Relaxed structures from a DFT study of interstitial H near the interface of amorphous Al2O3 on amorphous InGaZn4O7

They can include metastable forms and reference structures, such as a clean host or a free molecule. Learned potentials proposed many of the starting structures, and made any amorphous part.

A periodic cell (Al52Ga11HIn11O155Zn44, charge -1), relaxed in r2SCAN:
274
Lattice="11 0 0 0 11 0 0 0 25.5228" pbc="T T T"
Al 3.635 1.348 0.059
Zn 3.574 4.376 0.083
Zn 0.564 1.341 0.193
O 5.527 3.901 0.172
O 8.565 7.745 0.168
Al 10.672 4.588 0.34
Zn 2.233 6.961 0.386
Zn 5.089 8.6 0.38
Ga 6.643 0.481 0.491
Zn 10.514 7.9 0.475
O 6.998 9.706 0.566
In 7.561 5.809 0.67
O 3.209 8.836 0.779
Zn 8.595 2.285 1.391
O 2.992 5.603 1.448
O 5.99 7.179 1.445
O 4.014 1.864 1.701
O 10.394 1.529 1.777
O 7.786 3.998 2.01
O 6.904 1.331 2.074
O 10.832 4.496 2.12
O 0.887 7.585 2.101
In 7.736 8.451 2.133
In 5.755 3.191 2.314
Zn 4.466 6.47 2.441
Zn 1.366 5.655 2.609
O 8.655 6.594 2.557
Zn 2.391 8.878 2.623
Zn 10.725 10.887 2.748
O 9.568 9.333 2.937
O 1.707 10.669 3.02
Ga 3.065 1.003 3.068
Zn 0.258 2.78 3.117
O 4.809 4.809 3.387
O 2.076 2.483 3.627
Zn 10.513 7.665 3.551
O 3.811 7.917 3.639
In 8.893 4.821 3.651
O 6.976 9.622 3.657
O 4.448 0.091 3.868
Zn 6.419 0.67 3.903
O 6.117 2.573 4.321
O 1.931 5.466 4.489
Zn 5.257 9.04 4.459
Ga 8.697 10.005 4.6
O 10.322 0.169 4.741
O 10.154 3.374 4.676
In 3.321 3.808 4.8
Zn 5.697 5.781 4.86
O 0.948 8.388 4.879
O 9.979 6.322 5.014
Zn 1.089 10.342 5.047
Zn 2.627 7.294 5.104
O 7.57 5.129 5.303
O 7.767 0.371 5.453
H 3.714 2.211 5.605
O 6.314 7.449 5.567
Zn 4.256 0.611 5.776
In 0.312 4.824 5.756
O 8.949 8.63 5.797
Zn 9.444 1.553 5.922
Ga 8.091 6.91 5.932
O 4.669 4.709 6.125
O 2.37 0.112 6.241
In 6.528 3.307 6.205
O 5.032 9.824 6.229
In 10.769 7.947 6.618
O 1.714 3.573 6.693
O 3.275 7.702 6.867
Zn 6.671 10.761 6.937
Zn 1.545 1.623 7.006
O 8.304 2.564 7.141
O 5.593 1.455 7.164
Zn 5.332 8.176 7.257
O 0.565 6.144 7.455
Zn 2.791 9.564 7.451
O 10.73 1.425 7.605
O 8.724 6.897 7.747
O 0.8 9.281 7.747
Zn 4.692 5.129 8
O 6.269 4.043 8.247
Zn 2.318 6.809 8.262
Zn 9.736 2.857 8.547
Ga 1.967 3.823 8.529
O 6.747 9.573 8.459
Zn 4.276 1.175 8.568
O 5.604 6.77 8.555
Zn 0.068 10.806 8.64
Zn 6.983 2.288 8.73
O 2.603 2.114 8.88
Zn 7.31 5.628 8.861
O 3.859 10.295 8.942
Zn 10.258 5.718 8.954
O 3.11 5.108 9.135
In 8.358 8.495 9.175
O 8.811 4.487 9.363
O 0.402 3.966 9.453
O 9.515 10.136 9.715
O 2.453 7.663 9.939
O 5.692 1.377 9.973
O 8.552 2.039 10.059
Zn 5.703 10.234 10.092
O 10.454 7.126 10.278
O 1.178 10.974 10.272
Zn 5.52 7.294 10.402
O 7.533 7.074 10.456
In 2.853 9.607 10.698
Ga 8.561 0.379 10.827
In 2.16 1.704 10.967
Ga 8.424 3.681 11.085
Ga 1.095 7.254 11.075
Zn 3.467 5.124 11.198
O 4.778 8.855 11.277
Ga 5.418 2.482 11.391
O 6.609 3.908 11.364
Zn 0.408 4.394 11.394
Zn 10.793 9.987 11.399
O 7.183 10.366 11.37
O 3.715 3.199 11.549
Zn 8.994 6.937 11.744
O 3.471 0.315 11.839
O 9.605 4.928 11.858
O 4.936 6.14 11.951
O 1.701 5.758 12.075
O 1.19 8.812 12.05
O 9.783 0.419 12.193
O 0.741 2.656 12.177
O 9.398 8.635 12.668
Zn 6.475 5.314 12.764
O 8.458 2.635 12.879
Zn 4.735 7.84 12.985
Zn 7.743 9.572 13.024
O 5.631 1.632 13.141
Ga 10.187 1.98 13.127
Al 4.118 0.537 13.43
O 8.001 6.228 13.624
Zn 0.016 8.584 13.691
Zn 9.662 5.277 13.8
O 3.008 7.528 13.882
Zn 4.305 3.269 14.02
Al 2.003 6.066 14.015
Ga 7.113 2.43 14.105
Zn 1.577 2.683 14.14
O 6.336 8.316 14.115
O 2.724 4.426 14.237
O 0.222 6.67 14.238
O 3.198 1.661 14.324
O 6.185 4.078 14.33
O 4.228 9.984 14.343
O 0.196 1.254 14.432
O 10.531 3.732 14.397
O 7.211 10.63 14.608
O 1.241 9.624 14.839
Al 2.861 8.918 14.941
Al 7.571 7.311 14.974
Al 5.788 9.756 15.255
Al 0.371 10.997 15.557
O 7.799 1.89 15.758
O 9.04 7.82 15.853
Al 8.133 0.183 15.969
Al 5.893 4.772 16.046
O 4.349 5.696 16.006
O 1.83 6.009 15.998
O 9.716 10.418 15.955
O 4.588 3.25 16.146
Al 10.757 3.767 16.113
Al 2.969 4.427 16.139
Al 0.193 6.706 16.06
O 6.827 6.368 16.242
O 1.492 3.252 16.263
O 5.322 0.158 16.556
O 10.104 5.415 16.594
O 3.187 8.415 16.591
O 6.364 8.9 16.705
O 7.393 4.149 16.976
Al 9.732 8.963 16.968
O 0.906 0.523 17.07
Al 4.829 1.784 17.089
O 0.333 8.19 17.072
O 9.85 2.853 17.245
Al 3.498 6.489 17.396
Al 1.613 1.992 17.53
Al 7.955 2.527 17.52
Al 8.53 5.381 17.526
O 7.737 0.022 17.719
Al 6.411 7.46 17.797
Al 1.926 8.655 17.832
O 3.283 1.534 17.938
O 3.069 4.72 17.93
Al 6.078 10.252 17.981
O 6.158 2.329 18.193
O 5.012 6.559 18.434
O 7.773 6.606 18.575
O 2.415 7.194 18.625
O 9.476 9.431 18.665
O 2.226 10.035 18.845
O 1.089 2.933 18.928
O 8.772 1.905 19.102
Al 10.189 3.074 19.102
O 9.163 4.577 19.083
O 5.977 8.822 19.079
Al 8.935 0.142 19.236
O 5.09 0.136 19.337
Al 3.331 0.348 19.257
Al 2.504 4.179 19.483
Al 5.737 3.088 19.709
O 6.447 4.684 20.043
O 3.938 3.095 20.101
O 1.13 5.291 20.067
Al 8.181 5.623 20.146
Al 5.184 5.923 20.073
O 0.729 8.412 20.145
Al 10.002 8.499 20.056
O 10.674 0.256 20.256
Al 2.021 6.956 20.335
Al 1.179 10.145 20.423
O 9.351 6.983 20.46
O 7.75 10.794 20.548
O 3.564 5.571 20.636
Al 5.032 8.635 20.566
O 2.439 0.425 20.793
Al 6.106 0.339 20.884
O 10.523 3.032 20.943
O 3.303 8.329 20.978
O 5.911 2.07 21.143
O 5.851 7.149 21.182
Al 0.564 4.363 21.426
O 9.516 9.182 21.633
Al 10.742 1.429 21.668
O 5.285 9.971 21.661
Al 4.263 2.629 21.845
O 2.181 3.76 22.047
O 8.358 5.552 22.014
O 1.828 6.637 22.142
Al 9.029 7.298 22.182
Al 8.404 10.474 22.22
O 0.94 10.072 22.363
O 9.225 1.123 22.506
Al 3.281 5.33 22.515
Al 2.345 0.32 22.588
O 3.961 1.144 22.761
O 4.713 4.081 22.811
Al 2.97 8.064 22.754
O 1.063 1.617 22.939
O 6.827 0.317 22.961
O 10.776 4.824 22.956
O 7.63 7.941 22.994
Al 5.972 7.215 23.078
O 4.208 6.823 23.155
Al 8.945 4.586 23.331
O 10.435 7.495 23.269
O 7.542 3.383 23.378
Al 10.616 9.306 23.389
Al 5.059 10.549 23.387
Al 7.884 1.663 23.521
O 3.249 9.842 23.485
Al 0.815 6.358 23.663
Al 1.655 3.268 23.784
O 8.962 9.942 23.89
Al 6.034 4.221 24.006
O 2.279 5.087 24.095
O 5.745 8.854 24.089
O 6.537 5.884 24.2
O 1.939 7.861 24.232
Al 7.704 8.875 24.556
O 3.033 2.733 24.765
Al 2.122 9.567 25.02
O 5.046 0.4 25.066
O 0.399 3.171 25.102
O 9.071 4.742 25.103
O 0.297 9.532 25.099
O 8.008 1.458 25.234
O 0.336 6.154 25.424
O 2.183 0.323 25.503

A periodic cell (Al52Ga11HIn11O155Zn44, charge +1), relaxed in HSE06:
274
Lattice="11 0 0 0 11 0 0 0 25.5228" pbc="T T T"
Al 3.605 1.347 0.017
Zn 3.543 4.385 0.028
O 5.5 3.9 0.136
Zn 0.538 1.328 0.165
O 8.56 7.752 0.161
Al 10.677 4.591 0.32
Zn 2.282 6.947 0.308
Ga 6.654 0.488 0.432
Zn 10.532 7.913 0.4
Zn 5.094 8.597 0.36
In 7.567 5.829 0.63
O 7.003 9.72 0.562
O 3.205 8.823 0.756
Zn 8.616 2.286 1.394
O 2.981 5.61 1.435
O 6.004 7.17 1.449
O 3.942 1.902 1.67
O 10.427 1.539 1.832
O 6.846 1.349 2.045
O 7.751 3.995 2.025
O 10.828 4.495 2.111
O 0.85 7.636 2.103
In 7.774 8.449 2.08
In 5.712 3.202 2.17
Zn 4.452 6.475 2.41
Zn 1.317 5.737 2.537
O 8.68 6.605 2.573
Zn 2.369 8.905 2.574
Zn 10.793 10.898 2.83
O 9.539 9.389 2.954
Ga 3.02 1.074 3.057
Zn 0.274 2.816 3.138
O 1.766 10.705 3.055
O 4.77 4.77 3.346
Zn 10.46 7.684 3.535
In 8.901 4.819 3.625
O 3.798 7.919 3.632
O 6.945 9.522 3.626
Zn 6.471 0.463 3.744
O 2.115 2.541 3.786
O 4.49 0.59 4.018
O 6.044 2.621 4.323
H 5.263 2.037 4.429
O 1.829 5.563 4.468
Zn 5.403 8.709 4.496
Ga 8.705 9.986 4.606
O 10.159 3.392 4.695
In 3.201 4.003 4.749
O 10.309 0.16 4.799
Zn 5.744 5.574 4.837
O 0.843 8.377 4.9
O 9.893 6.3 5.055
Zn 2.557 7.407 5.089
O 7.727 0.391 5.339
O 7.58 4.968 5.314
Zn 0.955 10.283 5.347
O 6.297 7.244 5.575
In 0.281 4.838 5.773
O 8.864 8.608 5.794
Zn 4.22 0.321 5.88
Zn 9.44 1.542 5.949
Ga 8.09 6.825 5.928
O 4.634 4.499 6.108
O 5.199 9.693 6.135
O 2.377 0.173 6.296
In 6.543 3.224 6.305
O 1.789 3.616 6.649
In 10.665 7.9 6.637
O 3.216 7.773 6.866
Zn 6.693 10.804 6.909
O 5.411 1.442 7.017
Zn 1.547 1.67 7.077
O 8.222 2.392 7.23
Zn 5.296 8.176 7.311
O 0.532 6.145 7.447
O 0.636 9.478 7.487
O 10.725 1.488 7.606
Zn 2.636 9.553 7.604
O 8.719 6.913 7.745
Zn 4.697 5.105 7.986
Zn 2.318 6.773 8.235
O 6.272 4.048 8.256
Ga 1.974 3.851 8.531
O 6.753 9.637 8.457
Zn 4.27 1.195 8.593
Zn 9.735 2.851 8.609
O 5.583 6.755 8.553
Zn 0 10.858 8.678
O 2.582 2.14 8.875
Zn 7.026 2.371 8.894
Zn 7.314 5.645 8.903
O 3.84 10.308 8.93
Zn 10.242 5.715 9.008
O 3.114 5.141 9.104
In 8.329 8.527 9.178
O 0.407 4.002 9.437
O 8.792 4.463 9.376
O 9.494 10.144 9.731
O 2.305 7.806 9.81
O 5.691 1.402 9.964
O 8.589 2.048 10.133
Zn 5.709 10.243 10.119
O 10.435 7.149 10.279
O 1.178 10.984 10.254
O 7.532 7.094 10.434
Zn 5.521 7.273 10.422
In 2.854 9.629 10.73
Ga 8.568 0.379 10.881
In 2.146 1.706 10.982
Ga 1.084 7.289 11.058
Ga 8.432 3.685 11.159
Zn 3.469 5.106 11.278
O 4.757 8.844 11.252
Ga 5.4 2.479 11.421
O 6.607 3.897 11.374
Zn 0.417 4.41 11.418
Zn 10.795 9.993 11.43
O 7.181 10.376 11.393
O 3.697 3.186 11.468
O 3.485 0.335 11.831
Zn 8.98 6.966 11.763
O 9.61 4.949 11.867
O 1.712 5.796 12.037
O 4.946 6.147 11.966
O 1.21 8.827 12.052
O 9.802 0.436 12.215
O 0.733 2.663 12.166
O 9.418 8.665 12.661
Zn 6.468 5.302 12.806
O 8.462 2.643 12.912
Zn 4.739 7.859 13.005
O 5.631 1.641 13.147
Zn 7.756 9.583 13.06
Ga 10.196 1.995 13.159
Al 4.12 0.544 13.435
O 8 6.249 13.624
Zn 0.029 8.591 13.713
Zn 9.67 5.3 13.825
O 3.01 7.549 13.892
Ga 7.116 2.426 14.138
Zn 4.316 3.261 14.128
Al 2.013 6.088 14.057
O 6.346 8.338 14.116
Zn 1.576 2.7 14.167
O 2.73 4.444 14.232
O 0.229 6.679 14.241
O 3.194 1.674 14.3
O 4.23 9.995 14.347
O 0.209 1.261 14.445
O 10.536 3.739 14.402
O 6.186 4.072 14.358
O 7.213 10.652 14.624
O 1.244 9.642 14.855
Al 7.566 7.323 14.991
Al 2.859 8.933 14.961
Al 5.791 9.775 15.268
Al 0.37 0.012 15.58
O 7.8 1.894 15.783
O 9.042 7.832 15.851
Al 8.128 0.187 15.998
O 4.341 5.697 16.017
O 1.82 6.016 15.995
O 9.715 10.429 15.969
Al 10.76 3.781 16.121
Al 5.892 4.783 16.078
Al 0.186 6.718 16.067
O 4.59 3.253 16.183
Al 2.956 4.45 16.161
O 6.809 6.38 16.241
O 1.494 3.269 16.27
O 5.328 0.168 16.565
O 10.099 5.426 16.587
O 3.183 8.418 16.601
O 6.365 8.905 16.706
O 7.391 4.162 16.989
Al 9.729 8.97 16.976
O 0.902 0.551 17.083
Al 4.839 1.786 17.128
O 0.329 8.196 17.075
O 9.847 2.884 17.254
Al 3.508 6.502 17.414
Al 1.615 2.012 17.543
Al 7.959 2.544 17.538
Al 8.545 5.372 17.546
O 7.733 0.014 17.738
Al 6.417 7.463 17.802
Al 1.918 8.655 17.837
O 3.281 1.541 17.948
O 3.064 4.739 17.94
Al 6.079 10.248 17.981
O 6.167 2.341 18.219
O 5.018 6.566 18.442
O 7.777 6.603 18.572
O 2.413 7.199 18.629
O 9.477 9.435 18.673
O 2.211 10.037 18.843
O 1.089 2.952 18.935
O 8.786 1.904 19.095
Al 10.192 3.08 19.105
O 9.164 4.582 19.1
O 5.981 8.825 19.082
Al 8.935 0.143 19.241
Al 3.319 0.342 19.249
O 5.079 0.133 19.322
Al 2.504 4.192 19.489
Al 5.736 3.104 19.728
O 3.938 3.115 20.108
O 6.445 4.697 20.062
O 1.131 5.299 20.073
Al 8.176 5.632 20.149
Al 5.183 5.934 20.08
Al 10 8.51 20.064
O 0.725 8.414 20.15
O 10.668 0.253 20.262
Al 2.019 6.962 20.333
Al 1.174 10.148 20.418
O 9.329 7.003 20.466
O 3.563 5.583 20.639
Al 5.035 8.646 20.565
O 7.748 10.81 20.559
Al 6.095 0.345 20.847
O 2.437 0.428 20.786
O 10.521 3.033 20.946
O 3.308 8.337 20.975
O 5.895 2.065 21.151
O 5.844 7.161 21.19
Al 0.563 4.363 21.418
O 9.518 9.19 21.648
Al 10.738 1.429 21.66
O 5.294 9.989 21.656
Al 4.247 2.631 21.843
O 2.176 3.766 22.046
O 8.368 5.555 22.02
O 1.828 6.641 22.137
Al 9.022 7.301 22.185
Al 8.399 10.488 22.224
O 0.946 10.076 22.356
O 9.228 1.128 22.514
Al 3.273 5.338 22.5
Al 2.339 0.323 22.572
Al 2.97 8.07 22.736
O 3.947 1.15 22.771
O 4.702 4.084 22.809
O 1.054 1.617 22.933
O 6.833 0.321 23.005
O 10.785 4.814 22.962
O 7.625 7.936 22.999
Al 5.965 7.223 23.07
O 4.202 6.829 23.164
Al 8.955 4.587 23.326
O 10.426 7.494 23.277
O 7.549 3.39 23.387
Al 10.61 9.312 23.356
Al 5.056 10.568 23.372
Al 7.892 1.67 23.52
O 3.251 9.848 23.479
Al 0.809 6.359 23.643
Al 1.626 3.267 23.76
O 8.959 9.946 23.891
Al 6.035 4.229 23.973
O 2.272 5.1 24.089
O 5.75 8.864 24.085
O 6.526 5.888 24.206
O 1.926 7.875 24.206
Al 7.695 8.885 24.534
O 2.994 2.735 24.748
Al 2.117 9.572 24.988
O 5.035 0.411 25.07
O 0.38 3.164 25.098
O 9.07 4.751 25.107
O 0.294 9.549 25.07
O 8.026 1.483 25.243
O 0.35 6.156 25.424
O 2.169 0.315 25.509

A periodic cell (Al52Ga11HIn11O155Zn44, charge +1), relaxed in HSE06:
274
Lattice="11 0 0 0 11 0 0 0 25.5228" pbc="T T T"
O 2.15 0.307 0.009
Al 3.588 1.343 0.049
Zn 3.521 4.394 0.009
O 5.468 3.889 0.111
Zn 0.533 1.343 0.178
O 8.518 7.739 0.206
Al 10.66 4.592 0.308
Zn 2.27 6.953 0.319
Zn 10.507 7.898 0.412
Zn 5.083 8.614 0.39
Ga 6.615 0.514 0.494
In 7.513 5.816 0.565
O 6.978 9.742 0.625
O 3.19 8.822 0.748
Zn 8.604 2.377 1.368
O 2.975 5.603 1.432
O 6.006 7.155 1.453
O 3.95 1.871 1.706
O 10.39 1.588 1.812
O 7.721 4.077 1.94
O 6.794 1.446 2.113
O 10.789 4.49 2.102
O 0.817 7.633 2.091
In 7.729 8.427 2.15
In 5.651 3.256 2.168
Zn 4.45 6.46 2.428
Zn 1.296 5.729 2.529
Zn 2.317 8.916 2.543
O 8.807 6.704 2.721
Zn 10.735 10.953 2.81
O 9.461 9.493 2.97
Ga 3.035 0.98 3.078
Zn 0.323 2.819 3.127
O 1.673 10.678 3.069
O 4.849 4.79 3.353
Zn 10.405 7.755 3.522
Zn 6.311 0.387 3.647
In 8.929 4.821 3.617
O 3.708 7.883 3.587
O 6.891 9.444 3.724
O 2.115 2.454 3.756
O 4.413 10.95 3.761
O 1.838 5.47 4.419
Zn 5.066 9.023 4.386
Ga 8.667 10.136 4.614
O 10.261 3.409 4.719
In 3.326 3.879 4.726
O 10.3 0.237 4.813
O 4.934 2.502 4.829
O 7.384 4.308 4.879
Zn 5.92 5.517 4.888
O 0.776 8.36 4.887
Zn 2.45 7.334 5.001
O 7.513 0.503 5.236
O 9.743 6.221 5.231
Zn 1.029 10.334 5.274
Zn 4.39 0.714 5.649
O 6.537 7.128 5.708
In 0.344 4.868 5.804
Zn 9.709 1.704 5.944
O 9.008 8.854 5.886
Ga 8.291 7.139 6.048
O 2.558 0.275 6.104
In 6.666 2.811 6.091
O 4.323 5.212 6.124
O 5 9.663 6.204
H 3.928 6.111 6.257
O 1.883 3.628 6.657
O 3.287 7.59 6.75
In 10.809 8.024 6.77
Zn 6.655 10.652 6.869
Zn 1.704 1.668 7.019
O 5.582 1.287 7.197
O 8.373 2.294 7.207
Zn 5.525 8.065 7.26
Zn 3.087 9.601 7.27
O 0.956 9.573 7.399
O 0.624 6.186 7.457
O 10.905 1.533 7.621
O 8.941 7.103 7.836
O 6.334 3.951 7.947
Zn 4.775 4.965 8.094
Zn 2.412 6.797 8.258
O 6.779 9.458 8.377
Ga 2.002 3.839 8.536
Zn 4.307 1.154 8.65
Zn 9.797 2.846 8.596
O 5.654 6.657 8.592
Zn 0.206 10.864 8.632
Zn 7.035 2.324 8.785
O 2.657 2.144 8.904
Zn 7.334 5.608 8.85
O 3.922 10.267 8.929
Zn 10.274 5.76 8.998
O 3.167 5.103 9.141
O 8.805 4.487 9.319
In 8.385 8.58 9.348
O 0.426 4.021 9.423
O 9.639 10.19 9.65
O 2.392 7.734 9.872
O 5.771 1.377 9.992
O 8.609 2.063 10.087
Zn 5.738 10.192 10.053
O 10.491 7.142 10.326
O 1.255 10.988 10.281
Zn 5.582 7.25 10.443
O 7.579 7.049 10.466
In 2.904 9.607 10.685
Ga 8.652 0.381 10.79
In 2.213 1.704 11.015
Ga 8.448 3.685 11.115
Ga 1.136 7.274 11.101
O 7.353 10.188 11.185
O 6.626 3.911 11.321
Zn 3.496 5.1 11.276
O 4.814 8.831 11.252
Ga 5.456 2.462 11.426
Zn 0.447 4.397 11.404
Zn 10.868 10.023 11.433
O 3.757 3.179 11.525
O 3.554 0.309 11.81
O 9.636 4.915 11.849
Zn 9.024 6.936 11.789
O 4.968 6.133 11.98
O 1.739 5.767 12.066
O 1.256 8.832 12.06
O 9.804 0.432 12.192
O 0.759 2.651 12.161
O 9.453 8.656 12.659
Zn 6.5 5.289 12.791
O 8.468 2.636 12.889
Zn 4.753 7.846 13.002
Zn 7.788 9.584 13.01
O 5.683 1.599 13.136
Ga 10.206 1.992 13.145
Al 4.158 0.522 13.422
O 8.031 6.223 13.624
Zn 0.059 8.579 13.706
Zn 9.694 5.266 13.814
O 3.027 7.53 13.896
Ga 7.137 2.414 14.131
Zn 4.32 3.259 14.088
Al 2.027 6.069 14.059
O 6.38 8.325 14.096
Zn 1.588 2.668 14.174
O 2.73 4.421 14.243
O 0.239 6.659 14.235
O 3.22 1.657 14.268
O 6.192 4.053 14.338
O 4.253 9.973 14.339
O 0.221 1.224 14.416
O 10.537 3.7 14.403
O 7.238 10.636 14.59
O 1.261 9.624 14.863
Al 7.589 7.306 14.98
Al 2.877 8.917 14.959
Al 5.82 9.754 15.246
Al 0.374 10.992 15.573
O 7.81 1.877 15.776
O 9.06 7.806 15.855
Al 8.135 0.169 15.986
O 4.346 5.681 16.011
O 1.827 6.008 15.998
O 9.72 10.408 15.965
Al 10.764 3.762 16.122
Al 5.896 4.769 16.062
Al 0.186 6.707 16.062
O 4.594 3.236 16.165
Al 2.967 4.429 16.155
O 6.812 6.367 16.224
O 1.498 3.249 16.266
O 5.345 0.157 16.548
O 10.106 5.406 16.581
O 3.196 8.405 16.602
O 6.386 8.895 16.694
O 7.395 4.146 16.979
Al 9.734 8.955 16.98
O 0.897 0.543 17.075
Al 4.842 1.772 17.113
O 0.334 8.184 17.075
O 9.847 2.869 17.255
Al 3.504 6.489 17.403
Al 1.616 1.997 17.543
Al 7.958 2.525 17.532
Al 8.55 5.355 17.539
O 7.737 0.007 17.73
Al 6.418 7.448 17.788
Al 1.923 8.643 17.829
O 3.284 1.52 17.936
O 3.066 4.724 17.932
Al 6.084 10.236 17.97
O 6.163 2.328 18.211
O 5.017 6.556 18.431
O 7.777 6.588 18.558
O 2.412 7.188 18.626
O 9.475 9.426 18.676
O 2.202 10.026 18.839
O 1.087 2.939 18.933
O 8.78 1.894 19.096
Al 10.188 3.067 19.104
O 9.166 4.574 19.099
O 5.979 8.813 19.07
Al 8.93 0.134 19.244
Al 3.317 0.327 19.243
O 5.075 0.113 19.317
Al 2.5 4.184 19.48
Al 5.728 3.096 19.719
O 3.93 3.106 20.093
O 6.439 4.69 20.053
O 1.128 5.288 20.067
Al 8.17 5.626 20.141
Al 5.18 5.931 20.073
Al 9.991 8.508 20.076
O 0.716 8.403 20.157
O 10.66 0.24 20.269
Al 2.013 6.955 20.327
Al 1.17 10.136 20.419
O 9.304 7.007 20.471
O 3.559 5.578 20.632
Al 5.032 8.644 20.558
O 7.744 10.805 20.566
Al 6.088 0.336 20.843
O 2.436 0.415 20.783
O 10.515 3.017 20.945
O 3.303 8.337 20.97
O 5.88 2.056 21.141
O 5.842 7.159 21.186
Al 0.563 4.346 21.408
Al 10.727 1.415 21.668
O 9.505 9.187 21.664
O 5.295 9.98 21.663
Al 4.227 2.622 21.828
O 2.176 3.749 22.037
O 8.355 5.543 22.014
O 1.822 6.636 22.13
Al 9.003 7.291 22.194
Al 8.383 10.481 22.239
O 0.938 10.066 22.36
O 9.222 1.118 22.539
Al 3.267 5.335 22.489
Al 2.334 0.315 22.57
Al 2.959 8.069 22.732
O 3.94 1.146 22.77
O 4.686 4.073 22.792
O 1.05 1.608 22.931
O 10.783 4.807 22.946
O 6.822 0.317 23.016
O 7.616 7.925 23.028
Al 5.952 7.226 23.068
O 4.193 6.831 23.156
Al 8.957 4.566 23.303
O 10.412 7.483 23.279
O 7.542 3.373 23.386
Al 10.595 9.302 23.362
Al 5.05 10.573 23.382
Al 7.881 1.655 23.547
O 3.245 9.848 23.483
Al 0.804 6.355 23.637
Al 1.62 3.257 23.755
O 8.939 9.937 23.911
Al 6.016 4.206 23.951
O 2.264 5.089 24.073
O 5.749 8.868 24.113
O 6.493 5.869 24.181
O 1.918 7.868 24.2
Al 7.672 8.889 24.57
O 2.97 2.722 24.77
Al 2.099 9.568 24.985
O 5.022 0.418 25.087
O 0.361 3.166 25.082
O 9.065 4.762 25.076
O 0.279 9.531 25.071
O 7.981 1.489 25.28
O 0.347 6.15 25.418
